Relaxed structures from a DFT study of these cases:
- an O vacancy near the interface of amorphous Al2O3 on amorphous InGaZn4O7
- an O vacancy with 2 N in place of 2 O beside it near the interface of amorphous Al2O3 on amorphous InGaZn4O7

They can include metastable forms and reference structures, such as a clean host or a free molecule. Learned potentials proposed many of the starting structures, and made any amorphous part.

A periodic cell (Al52Ga11In11N2O152Zn44, charge +1, net moment 1 μB), relaxed in r2SCAN:
272
Lattice="11 0 0 0 11 0 0 0 25.5228" pbc="T T T"
O 2.196 0.318 -0.001
Al 3.64 1.346 0.058
Zn 3.572 4.38 0.057
Zn 0.575 1.317 0.248
O 5.527 3.88 0.175
O 8.58 7.75 0.175
Al 10.718 4.555 0.361
Zn 2.255 6.987 0.419
Zn 5.107 8.638 0.396
Ga 6.661 0.504 0.524
Zn 10.532 7.888 0.451
O 7.023 9.734 0.587
In 7.588 5.813 0.677
O 3.225 8.845 0.808
Zn 8.625 2.319 1.435
O 3.001 5.591 1.446
O 6.026 7.196 1.437
O 3.952 1.883 1.712
O 10.425 1.563 1.851
O 6.874 1.379 2.128
O 7.759 3.993 2.079
O 10.868 4.466 2.149
O 0.883 7.606 2.089
In 7.754 8.452 2.132
In 5.697 3.204 2.286
Zn 4.469 6.526 2.387
Zn 1.358 5.699 2.591
O 8.72 6.606 2.565
Zn 2.368 8.911 2.652
Zn 10.721 10.9 2.817
O 9.54 9.369 2.966
O 1.673 10.691 3.042
Ga 3.046 0.964 3.062
Zn 0.33 2.784 3.189
O 4.879 4.889 3.335
Zn 10.491 7.69 3.531
O 3.797 7.908 3.634
In 8.937 4.835 3.658
O 6.944 9.578 3.661
Zn 6.313 0.614 3.841
O 2.159 2.445 3.817
O 4.405 10.985 3.815
O 5.448 2.51 4.405
O 1.941 5.483 4.456
Zn 5.243 8.986 4.46
Ga 8.644 10.024 4.609
O 10.189 3.388 4.718
In 3.418 3.87 4.665
O 10.276 0.179 4.801
Zn 5.719 5.803 4.843
O 0.929 8.392 4.841
O 9.948 6.329 5.059
Zn 2.607 7.312 5.093
Zn 1.022 10.344 5.24
O 7.547 5.058 5.277
O 7.652 0.442 5.352
O 6.339 7.423 5.601
Zn 4.321 0.61 5.677
In 0.364 4.861 5.763
O 8.916 8.661 5.817
Zn 9.415 1.609 5.885
Ga 8.115 6.893 5.938
O 4.629 4.702 6.095
O 2.461 0.312 6.158
In 6.436 3.29 6.165
O 5.002 9.799 6.224
In 10.755 7.982 6.599
O 1.815 3.638 6.672
O 3.263 7.744 6.851
Zn 6.631 10.81 6.904
Zn 1.517 1.707 6.99
O 5.414 1.491 7.074
O 8.169 2.493 7.106
Zn 5.367 8.185 7.269
Zn 2.893 9.654 7.347
O 0.806 9.551 7.408
O 0.562 6.206 7.46
O 10.697 1.554 7.558
O 8.711 6.918 7.762
Zn 4.66 5.156 7.978
O 6.23 4.076 8.2
Zn 2.334 6.857 8.251
O 6.724 9.601 8.408
Zn 9.639 2.905 8.482
Ga 1.939 3.884 8.533
Zn 4.192 1.228 8.564
O 5.573 6.787 8.573
Zn 0.044 10.894 8.555
Zn 6.886 2.338 8.736
Zn 7.277 5.668 8.835
O 2.531 2.161 8.862
O 3.835 10.335 8.937
Zn 10.233 5.764 8.958
O 3.094 5.168 9.125
In 8.312 8.517 9.202
O 8.778 4.51 9.29
O 0.389 4.048 9.476
O 9.491 10.188 9.598
O 2.35 7.726 9.918
O 5.606 1.429 9.954
O 8.47 2.08 10
Zn 5.646 10.266 10.025
O 1.151 0.024 10.179
O 10.379 7.161 10.304
Zn 5.516 7.324 10.425
O 7.509 7.09 10.484
Ga 8.514 0.407 10.731
In 2.812 9.661 10.69
In 2.099 1.753 10.94
Ga 8.345 3.712 11
Ga 1.015 7.325 11.075
Zn 3.431 5.152 11.152
O 6.542 3.931 11.322
O 4.73 8.891 11.265
Zn 10.746 10.053 11.271
O 7.144 10.381 11.26
Ga 5.338 2.513 11.414
Zn 0.322 4.414 11.427
O 3.637 3.239 11.468
O 9.503 4.918 11.839
O 3.332 0.354 11.918
Zn 8.968 6.992 11.851
O 9.769 0.532 12.045
O 4.861 6.168 11.963
O 1.155 8.912 12.006
O 1.628 5.793 12.111
O 0.75 2.699 12.237
O 9.306 8.821 12.555
Zn 6.364 5.284 12.755
O 8.406 2.69 12.913
Zn 4.672 7.877 12.961
Zn 7.623 9.645 12.966
O 5.649 1.558 13.085
Ga 10.134 1.988 13.123
Al 4.105 0.634 13.44
O 7.902 6.236 13.602
Zn 10.913 8.977 13.615
Zn 9.126 4.786 13.77
Al 1.609 6.368 13.874
O 2.938 7.557 13.872
O 10.988 7.1 13.998
Ga 7.082 2.268 14.127
Zn 1.495 2.444 14.148
O 6.284 8.388 14.08
O 0.159 1.067 14.316
O 3.297 1.945 14.258
O 6.31 4.008 14.324
O 10.439 3.608 14.363
O 4.172 10.084 14.418
Zn 4.342 3.481 14.515
O 7.182 10.715 14.602
O 1.268 9.682 14.908
Al 7.483 7.332 14.962
Al 2.845 8.931 14.955
Al 5.775 9.801 15.265
N 1.247 5.587 15.532
Al 0.337 0 15.629
N 4.149 5.272 15.672
O 7.915 1.877 15.804
Al 10.794 6.86 15.76
O 8.977 7.877 15.81
Al 8.118 0.155 16.017
Al 10.901 4.103 15.982
O 9.702 10.401 15.976
O 1.576 3.082 16.131
Al 6.047 4.668 16.056
Al 2.524 4.565 16.249
O 6.621 6.38 16.154
O 5.037 3.145 16.343
O 9.828 5.548 16.395
O 5.393 0.119 16.61
O 3.151 8.198 16.552
O 6.378 8.854 16.671
O 7.478 4.178 17.036
O 0.273 8.141 17.003
Al 9.684 8.96 17.005
O 0.852 0.554 17.129
O 10.035 3.169 17.22
Al 5.026 1.712 17.301
Al 1.694 1.96 17.523
Al 8.138 2.586 17.489
Al 3.577 6.498 17.46
Al 8.654 5.305 17.649
Al 6.446 7.391 17.754
Al 1.851 8.552 17.807
O 7.775 10.876 17.752
O 3.36 1.477 17.931
O 2.986 4.791 17.909
Al 6.127 10.157 18
O 6.399 2.25 18.351
O 5.09 6.39 18.368
O 7.819 6.583 18.539
O 2.461 7.17 18.651
O 9.531 9.396 18.705
O 2.232 9.962 18.772
O 9.031 1.835 18.909
O 1.233 2.95 18.9
Al 10.349 3.105 19.053
O 5.92 8.716 19.05
Al 9.013 0.106 19.23
Al 3.358 0.247 19.215
O 9.235 4.566 19.194
O 5.133 0.094 19.316
Al 2.568 4.185 19.53
Al 5.869 3.09 19.776
O 4.048 3.137 20.066
O 6.531 4.697 20.102
O 1.159 5.278 20.082
Al 5.239 5.901 20.093
O 0.755 8.363 20.135
Al 10.03 8.483 20.102
Al 8.211 5.615 20.213
O 10.724 0.202 20.282
Al 2.043 6.942 20.36
Al 1.219 10.094 20.419
O 9.324 6.996 20.496
O 3.599 5.575 20.619
Al 5.053 8.62 20.599
O 7.808 10.83 20.552
O 2.499 0.349 20.759
Al 6.146 0.337 20.868
O 10.616 2.989 20.898
O 3.323 8.329 20.992
O 5.949 2.054 21.192
O 5.882 7.137 21.193
Al 0.604 4.334 21.435
Al 10.782 1.404 21.66
O 9.557 9.178 21.671
O 5.345 9.969 21.662
Al 4.282 2.631 21.841
O 2.25 3.734 22.017
O 8.408 5.538 22.073
O 1.863 6.62 22.156
Al 9.05 7.283 22.232
Al 8.445 10.483 22.239
O 1.004 10.018 22.36
O 9.268 1.133 22.525
Al 3.32 5.324 22.525
Al 2.39 0.287 22.565
O 3.991 1.129 22.74
O 4.753 4.085 22.803
Al 2.994 8.064 22.774
O 1.113 1.59 22.909
O 6.877 0.301 23.007
O 10.822 4.762 22.975
O 7.65 7.941 23.018
Al 6 7.21 23.111
O 4.238 6.819 23.16
O 10.472 7.47 23.291
O 7.577 3.364 23.413
Al 8.989 4.553 23.375
Al 10.653 9.293 23.391
Al 5.102 10.557 23.397
O 3.292 9.837 23.502
Al 7.931 1.646 23.569
Al 0.858 6.334 23.684
Al 1.677 3.232 23.772
O 9.001 9.943 23.908
Al 6.062 4.205 24.015
O 2.3 5.059 24.081
O 5.772 8.86 24.109
O 6.56 5.869 24.226
O 1.974 7.847 24.25
Al 7.725 8.896 24.569
O 3.071 2.722 24.735
Al 2.148 9.567 25.031
O 5.07 0.417 25.087
O 0.436 3.135 25.116
O 0.327 9.523 25.099
O 9.103 4.709 25.151
O 8.045 1.468 25.295
O 0.37 6.126 25.441

A periodic cell (Al52Ga11In11N2O152Zn44, charge +1, net moment 1 μB), relaxed in r2SCAN:
272
Lattice="11 0 0 0 11 0 0 0 25.5228" pbc="T T T"
Al 3.634 1.385 0.058
Zn 3.587 4.416 0.054
O 5.528 3.881 0.156
O 8.595 7.797 0.191
Zn 0.573 1.354 0.253
Al 10.722 4.601 0.36
Zn 2.254 7.018 0.399
Zn 5.103 8.675 0.401
Ga 6.65 0.534 0.523
Zn 10.544 7.934 0.466
O 7.007 9.762 0.599
In 7.603 5.84 0.669
O 3.216 8.879 0.79
O 3.002 5.626 1.432
O 6.028 7.22 1.426
Zn 8.634 2.313 1.458
O 3.956 1.888 1.719
O 10.432 1.561 1.86
O 6.881 1.377 2.139
O 7.774 4.001 2.058
O 10.878 4.488 2.146
O 0.886 7.615 2.095
In 7.758 8.465 2.136
In 5.717 3.209 2.273
Zn 4.483 6.534 2.38
Zn 1.377 5.71 2.599
O 8.711 6.604 2.566
Zn 2.376 8.919 2.643
Zn 10.725 10.901 2.841
O 9.546 9.364 2.98
O 1.674 10.687 3.043
Ga 3.051 0.955 3.064
Zn 0.341 2.79 3.181
O 4.874 4.886 3.317
Zn 10.489 7.678 3.54
O 3.795 7.908 3.622
In 8.946 4.823 3.651
O 6.949 9.58 3.667
O 2.161 2.429 3.826
O 4.402 10.984 3.836
Zn 6.308 0.623 3.868
O 5.495 2.522 4.377
O 1.955 5.444 4.464
Zn 5.271 8.938 4.457
In 3.448 3.834 4.646
Ga 8.642 9.997 4.63
O 10.191 3.358 4.706
O 10.276 0.152 4.826
Zn 5.729 5.742 4.846
O 0.916 8.358 4.866
O 9.964 6.29 5.053
Zn 2.604 7.291 5.071
O 7.558 5.011 5.278
Zn 0.993 10.295 5.279
O 7.659 0.42 5.376
O 6.339 7.374 5.576
Zn 4.282 0.49 5.717
In 0.375 4.801 5.764
O 8.909 8.614 5.824
Zn 9.421 1.559 5.93
Ga 8.11 6.841 5.934
O 4.635 4.642 6.102
O 2.431 0.229 6.216
In 6.451 3.226 6.177
O 5.059 9.737 6.221
In 10.742 7.902 6.617
O 1.781 3.569 6.731
O 3.245 7.711 6.832
Zn 6.645 10.76 6.925
O 5.397 1.438 7.042
Zn 1.499 1.636 7.045
O 8.189 2.46 7.14
Zn 5.339 8.123 7.252
Zn 2.794 9.568 7.427
O 0.56 6.118 7.475
O 0.742 9.486 7.46
O 10.689 1.465 7.628
O 8.727 6.826 7.747
Zn 4.667 5.067 7.991
O 6.253 4.017 8.211
Zn 2.366 6.729 8.202
O 6.764 9.562 8.441
Zn 4.183 1.179 8.536
O 5.555 6.72 8.53
Zn 9.658 2.825 8.554
Ga 1.919 3.815 8.588
Zn 0.007 10.807 8.67
Zn 6.944 2.296 8.777
O 2.533 2.102 8.921
Zn 7.296 5.575 8.872
O 3.836 10.28 8.928
Zn 10.245 5.646 8.975
O 3.114 5.075 9.162
In 8.353 8.424 9.179
O 8.793 4.414 9.399
O 0.412 3.997 9.595
O 9.489 10.068 9.717
O 2.341 7.668 9.821
O 5.578 1.435 9.912
O 8.522 1.964 10.037
Zn 5.656 10.238 9.993
O 10.326 7.063 10.306
O 1.149 10.937 10.253
O 7.479 7.001 10.424
Zn 5.491 7.237 10.377
In 2.825 9.575 10.687
Ga 8.571 0.314 10.841
In 2.103 1.66 10.976
Ga 0.996 7.292 10.976
Ga 8.383 3.551 11.119
Zn 3.396 5.085 11.199
O 4.777 8.823 11.234
Ga 5.34 2.461 11.397
O 6.566 3.848 11.352
O 7.005 10.589 11.353
Zn 10.818 9.866 11.504
O 3.639 3.184 11.634
Zn 0.29 4.339 11.571
Zn 8.895 6.81 11.815
O 3.447 0.29 11.86
O 9.468 4.789 12.027
O 4.85 6.106 11.951
O 1.277 8.776 12.007
O 9.843 0.338 12.142
O 1.573 5.819 12.116
O 0.784 2.591 12.3
O 9.077 8.718 12.424
O 8.433 2.35 12.816
Zn 6.351 5.217 12.759
Zn 7.342 9.492 12.829
Zn 4.652 7.823 12.923
O 5.561 1.665 13.185
Ga 10.196 1.803 13.204
Al 4.118 0.497 13.431
O 7.847 6.298 13.519
Al 1.588 6.603 13.767
O 2.995 7.636 13.914
Zn 8.915 4.631 13.989
Ga 7.167 2.146 14.147
O 6.228 8.369 14.086
Zn 9.821 8.913 14.116
Zn 1.517 2.301 14.183
Zn 4.296 3.149 14.17
O 0.14 7.549 14.171
O 0.313 0.763 14.313
O 6.946 4.012 14.318
O 3.223 1.592 14.404
O 10.398 3.366 14.389
O 4.259 10.009 14.418
O 7.227 10.692 14.614
Al 7.357 7.237 14.927
N 4.296 4.786 15.146
Al 3.014 8.905 15.102
N 1.293 5.6 15.34
Al 5.837 9.762 15.301
Al 10.902 6.793 15.731
O 8.809 7.973 15.681
O 8.099 1.814 15.806
Al 0.043 4.152 15.805
Al 0.451 10.984 15.834
Al 6.16 4.503 15.879
O 9.672 5.551 15.915
O 1.671 9.702 15.902
O 9.803 10.221 15.925
Al 8.242 0.095 15.988
O 5.34 2.83 15.974
Al 2.681 4.669 16.042
O 1.707 3.164 16.058
O 6.462 6.285 16.097
O 3.392 8.029 16.603
O 5.353 10.989 16.636
O 6.464 8.804 16.696
Al 4.953 1.62 17.148
O 7.522 4.085 17.07
O 0.14 7.934 17.093
Al 9.587 8.786 17.058
O 0.515 0.926 17.234
O 10.324 3.737 17.33
Al 1.694 2.108 17.503
Al 7.844 2.406 17.508
Al 8.93 5.065 17.542
Al 1.823 8.689 17.551
O 3.069 4.962 17.75
Al 3.594 6.674 17.745
Al 6.546 7.292 17.712
O 7.775 10.977 17.716
O 3.325 1.465 17.842
Al 6.165 10.111 18.02
O 6.223 2.216 18.322
O 8.037 6.521 18.274
O 5.152 6.454 18.479
O 9.093 1.937 18.715
O 2.325 7.359 18.668
O 9.509 9.466 18.677
O 2.096 10.025 18.702
O 1.354 3.069 18.913
Al 10.424 3.201 19.044
O 6.074 8.702 19.1
Al 3.306 0.24 19.161
Al 9.061 0.212 19.198
O 5.074 0.019 19.307
O 9.29 4.588 19.293
Al 2.599 4.329 19.44
Al 5.804 3.151 19.74
O 4.022 3.246 19.991
O 6.556 4.733 20.067
O 1.175 5.354 20.074
Al 8.235 5.649 20.148
Al 9.956 8.581 20.119
Al 5.273 5.935 20.184
O 10.678 0.266 20.252
O 0.669 8.427 20.269
Al 1.963 7.071 20.373
Al 1.165 10.152 20.388
O 9.108 7.161 20.456
O 7.81 10.987 20.508
O 3.598 5.65 20.579
Al 5.102 8.664 20.6
O 2.471 0.377 20.72
Al 6.11 0.394 20.831
O 10.69 2.984 20.866
O 3.346 8.392 20.981
O 5.869 2.104 21.134
O 5.898 7.177 21.253
Al 0.661 4.34 21.406
Al 10.799 1.424 21.681
O 9.495 9.274 21.681
O 5.388 10.009 21.669
Al 4.192 2.716 21.803
O 2.314 3.76 22.014
O 8.468 5.565 22.041
O 1.88 6.669 22.15
Al 9.006 7.319 22.225
Al 8.413 10.586 22.23
O 0.933 10.154 22.354
Al 2.378 0.343 22.543
O 9.274 1.207 22.537
Al 3.322 5.382 22.523
O 3.97 1.187 22.701
O 4.767 4.152 22.762
Al 3.013 8.115 22.768
O 1.125 1.667 22.912
O 6.867 0.393 22.993
O 10.872 4.766 22.951
O 7.65 7.951 23.08
O 4.234 6.865 23.173
Al 5.994 7.257 23.153
O 10.469 7.521 23.232
Al 9.022 4.581 23.349
O 7.585 3.416 23.399
Al 10.612 9.356 23.376
Al 5.098 10.619 23.384
O 3.272 9.892 23.473
Al 7.934 1.707 23.587
Al 0.853 6.388 23.663
Al 1.674 3.29 23.782
O 8.967 10.016 23.912
Al 6.062 4.237 23.999
O 2.304 5.107 24.074
O 5.756 8.918 24.109
O 6.543 5.899 24.243
O 1.967 7.899 24.231
Al 7.728 8.943 24.589
O 3.071 2.765 24.736
Al 2.133 9.61 25.017
O 5.064 0.466 25.071
O 0.441 3.176 25.131
O 9.121 4.758 25.124
O 0.31 9.56 25.083
O 8.033 1.51 25.305
O 0.366 6.173 25.419
O 2.19 0.355 25.517

A periodic cell (Al52Ga11In11N2O152Zn44, charge +1, net moment 1 μB), relaxed in r2SCAN:
272
Lattice="11 0 0 0 11 0 0 0 25.5228" pbc="T T T"
O 2.167 0.343 0.032
Al 3.611 1.371 0.082
Zn 3.553 4.407 0.072
O 5.513 3.906 0.177
O 8.552 7.764 0.179
Zn 0.549 1.345 0.26
Al 10.699 4.585 0.374
Zn 2.206 7.013 0.438
Zn 5.075 8.664 0.409
Ga 6.636 0.531 0.535
Zn 10.505 7.928 0.463
O 6.99 9.759 0.589
In 7.568 5.824 0.67
O 3.195 8.871 0.818
O 6.007 7.205 1.436
Zn 8.602 2.349 1.458
O 2.968 5.614 1.458
O 3.922 1.917 1.733
O 10.403 1.599 1.859
O 6.84 1.41 2.14
O 7.753 4.035 2.098
O 0.867 7.619 2.083
In 7.729 8.464 2.122
O 10.856 4.499 2.164
In 5.684 3.241 2.284
Zn 4.436 6.558 2.383
Zn 1.348 5.724 2.644
O 8.738 6.651 2.604
Zn 2.331 8.928 2.677
Zn 10.707 10.921 2.803
O 9.514 9.405 2.908
O 1.645 10.714 3.044
Ga 3.007 0.992 3.078
Zn 0.318 2.808 3.192
O 4.859 4.923 3.332
Zn 10.446 7.708 3.52
O 6.898 9.601 3.625
In 8.952 4.869 3.684
O 3.765 7.921 3.65
O 4.353 0.036 3.861
Zn 6.243 0.646 3.851
O 2.132 2.465 3.858
O 5.422 2.566 4.407
O 1.951 5.466 4.505
Zn 5.229 8.988 4.464
Ga 8.598 10.047 4.552
O 10.179 3.376 4.734
In 3.442 3.869 4.664
O 10.229 0.18 4.776
Zn 5.663 5.845 4.842
O 0.905 8.375 4.816
O 10.015 6.267 5.089
Zn 2.587 7.327 5.126
O 7.615 0.461 5.314
O 7.521 5.136 5.269
Zn 0.935 10.316 5.279
O 6.237 7.458 5.631
Zn 4.224 0.567 5.75
O 8.896 8.607 5.657
Zn 9.378 1.641 5.804
In 0.392 4.81 5.828
Ga 8.011 6.942 5.931
O 4.612 4.729 6.126
O 2.373 0.287 6.239
In 6.395 3.342 6.16
O 5.024 9.833 6.194
In 10.685 7.873 6.557
O 1.819 3.629 6.82
O 3.197 7.767 6.907
Zn 6.594 10.881 6.875
O 8.105 2.491 7.026
O 5.324 1.541 7.129
Zn 1.484 1.716 7.069
Zn 5.261 8.28 7.327
O 0.643 9.515 7.316
O 10.639 1.56 7.533
O 0.563 6.184 7.547
Zn 2.672 9.634 7.457
O 8.685 7.021 7.727
Zn 4.703 5.193 8.017
O 6.288 4.126 8.213
Zn 2.355 6.787 8.312
Zn 9.516 2.868 8.385
O 6.663 9.708 8.401
Zn 10.862 10.851 8.463
Zn 4.075 1.152 8.624
O 5.61 6.846 8.585
Zn 6.741 2.289 8.693
Ga 1.978 3.849 8.692
Zn 7.348 5.744 8.775
O 3.866 10.237 8.883
O 2.456 2.107 9.06
Zn 10.396 5.739 9.113
In 8.232 8.629 9.145
O 8.864 4.567 9.217
O 3.189 5.113 9.23
O 9.455 10.185 9.633
O 0.467 4.069 9.665
O 8.349 2.045 9.875
O 1.206 10.724 9.909
O 5.501 1.42 9.987
O 2.367 7.654 9.982
Zn 5.735 10.348 10.087
Zn 5.607 7.361 10.448
O 7.605 7.172 10.478
O 10.428 6.906 10.665
In 2.892 9.609 10.667
Ga 8.384 3.687 10.796
Ga 8.601 0.627 11.04
In 1.604 1.47 10.955
Ga 1.095 7.313 11.226
Zn 10.742 9.983 11.153
O 6.648 3.869 11.302
Zn 3.533 5.179 11.265
O 4.825 8.954 11.282
O 7.264 10.44 11.299
O 10.385 0.974 11.483
Ga 5.412 2.48 11.469
Zn 0.415 4.39 11.612
O 3.165 0.343 11.921
O 3.917 3.419 11.983
O 5.009 6.234 11.985
Zn 8.969 7.325 11.955
O 1.231 8.967 12.033
O 9.572 4.06 12.084
O 1.737 5.781 12.196
O 1.07 2.76 12.455
O 9.437 9.172 12.607
Zn 6.49 5.245 12.692
O 8.335 1.625 12.91
Zn 4.762 7.925 12.986
O 5.558 1.477 13.081
Ga 10.163 2.057 13.082
Zn 7.643 9.802 13.055
Al 4.059 0.482 13.411
O 8.06 6.344 13.423
Zn 0.091 9.189 13.655
Zn 4.165 3.255 13.935
Al 1.674 6.416 13.893
O 3.032 7.543 13.917
Zn 8.947 4.63 13.959
O 0.104 7.26 13.954
O 6.411 8.417 14.069
O 0.114 0.781 14.151
Zn 1.558 2.117 14.233
O 7.039 3.972 14.19
Ga 7.055 1.996 14.251
O 10.35 3.381 14.441
O 4.252 9.924 14.366
O 3.317 1.573 14.528
O 7.127 10.782 14.732
Al 7.536 7.256 14.884
Al 2.923 8.885 15.025
O 1.385 9.685 15.168
N 4.326 4.627 15.289
Al 5.814 9.708 15.314
N 1.29 5.602 15.492
Al 10.716 6.867 15.639
Al 0.312 0.007 15.683
O 5.601 2.591 15.727
O 8.985 7.857 15.744
Al 0.022 4.15 15.85
Al 6.234 4.426 15.774
O 8.179 1.825 15.881
O 9.664 5.487 15.944
O 6.553 6.245 15.958
O 9.729 10.297 16.044
Al 8.209 0.122 16.075
O 1.662 3.107 16.053
Al 2.655 4.575 16.105
O 3.179 8.101 16.618
O 6.494 8.748 16.692
O 5.24 10.864 16.668
Al 4.953 1.569 16.998
O 0.208 8.01 17.035
Al 9.637 8.845 17.039
O 0.66 0.787 17.13
O 7.492 4.071 17.066
O 10.307 3.684 17.365
Al 1.701 2.057 17.489
Al 7.81 2.398 17.529
Al 8.915 5.017 17.559
Al 6.552 7.2 17.623
Al 3.556 6.616 17.672
O 3.361 1.484 17.814
O 3.039 4.892 17.797
Al 1.766 8.55 17.771
O 7.679 10.96 17.782
Al 6.107 10.051 18.043
O 6.133 2.227 18.255
O 7.983 6.442 18.311
O 5.13 6.389 18.367
O 9.056 1.894 18.743
O 2.384 7.247 18.74
O 9.472 9.433 18.69
O 2.113 10.011 18.679
O 1.325 2.984 18.921
Al 3.317 0.253 19.141
Al 10.394 3.155 19.072
O 5.968 8.641 19.093
Al 9.001 0.169 19.216
O 9.252 4.537 19.317
O 5.062 10.99 19.344
Al 2.557 4.265 19.465
Al 5.743 3.115 19.71
O 3.971 3.196 20.029
O 6.496 4.7 20.048
O 1.147 5.304 20.096
Al 8.19 5.623 20.136
Al 5.238 5.928 20.119
Al 9.945 8.547 20.115
O 0.675 8.399 20.176
O 10.664 0.239 20.253
Al 1.98 6.996 20.424
Al 1.155 10.134 20.387
O 9.12 7.114 20.458
O 7.782 10.934 20.543
O 3.579 5.624 20.594
Al 5.052 8.645 20.613
O 2.464 0.354 20.705
Al 6.084 0.359 20.852
O 10.666 2.954 20.892
O 3.302 8.37 21.017
O 5.865 2.08 21.119
O 5.855 7.143 21.234
Al 0.62 4.316 21.438
Al 10.78 1.39 21.689
O 9.502 9.244 21.682
O 5.364 9.973 21.698
Al 4.202 2.679 21.816
O 2.272 3.745 22.042
O 8.418 5.545 22.047
O 1.851 6.639 22.181
Al 8.986 7.29 22.222
Al 8.395 10.543 22.244
O 0.936 10.099 22.334
Al 2.371 0.309 22.533
O 9.258 1.168 22.549
Al 3.306 5.349 22.542
O 3.963 1.153 22.703
O 4.741 4.116 22.785
Al 2.988 8.094 22.801
O 1.113 1.619 22.923
O 6.846 0.366 23.017
O 10.825 4.759 22.969
O 7.619 7.953 23.046
Al 5.972 7.231 23.133
O 4.212 6.84 23.186
O 10.444 7.494 23.242
O 7.559 3.39 23.411
Al 8.981 4.569 23.361
Al 10.6 9.326 23.372
Al 5.08 10.596 23.406
O 3.25 9.875 23.502
Al 7.92 1.681 23.595
Al 0.825 6.36 23.687
Al 1.667 3.258 23.794
O 8.952 9.979 23.915
Al 6.041 4.222 24.008
O 2.281 5.085 24.097
O 5.736 8.887 24.121
O 6.538 5.883 24.229
O 1.944 7.879 24.258
Al 7.693 8.92 24.579
O 3.067 2.745 24.742
Al 2.112 9.598 25.042
O 5.041 0.452 25.094
O 0.429 3.165 25.138
O 9.089 4.724 25.145
O 0.289 9.552 25.079
O 8.023 1.501 25.318
O 0.328 6.16 25.433
